Relaxed crystal structures

TiOF (Pmmn), relaxed in r2SCAN+rVV10:
{"group": "Pmmn", "origin": 2, "cell": {"a": 3.276, "b": 3.753, "c": 5.461}, "sites": [["Ti", "2a", 0.25, 0.25, 0.1788], ["O", "2b", 0.25, 0.75, 0.0779], ["F", "2b", 0.25, 0.75, 0.6027]]}

CuClF (Pmmn), relaxed in r2SCAN+rVV10:
{"group": "Pmmn", "origin": 2, "cell": {"a": 3.149, "b": 4.261, "c": 7.739}, "sites": [["Cu", "2a", 0.25, 0.25, 0.1376], ["F", "2b", 0.25, 0.75, 0.029], ["Cl", "2b", 0.25, 0.75, 0.661]]}

AgF2 (Immm), relaxed in r2SCAN+rVV10:
{"group": "Immm", "cell": {"a": 3.343, "b": 4.47, "c": 5.463}, "sites": [["Ag", "2a", 0, 0, 0], ["F", "4j", 0.5, 0, 0.2394]]}

CuF2 (Pmmn), relaxed in r2SCAN+rVV10:
{"group": "Pmmn", "origin": 2, "cell": {"a": 2.898, "b": 4.542, "c": 5.194}, "sites": [["Cu", "2a", 0.25, 0.25, 0.2306], ["F", "2b", 0.25, 0.75, 0.0139], ["F", "2b", 0.25, 0.75, 0.5339]]}

AgClF (Pmmn), relaxed in r2SCAN+rVV10:
{"group": "Pmmn", "origin": 2, "cell": {"a": 3.44, "b": 4.446, "c": 7.987}, "sites": [["Ag", "2a", 0.25, 0.25, 0.1543], ["F", "2b", 0.25, 0.75, 0.0203], ["Cl", "2b", 0.25, 0.75, 0.6361]]}
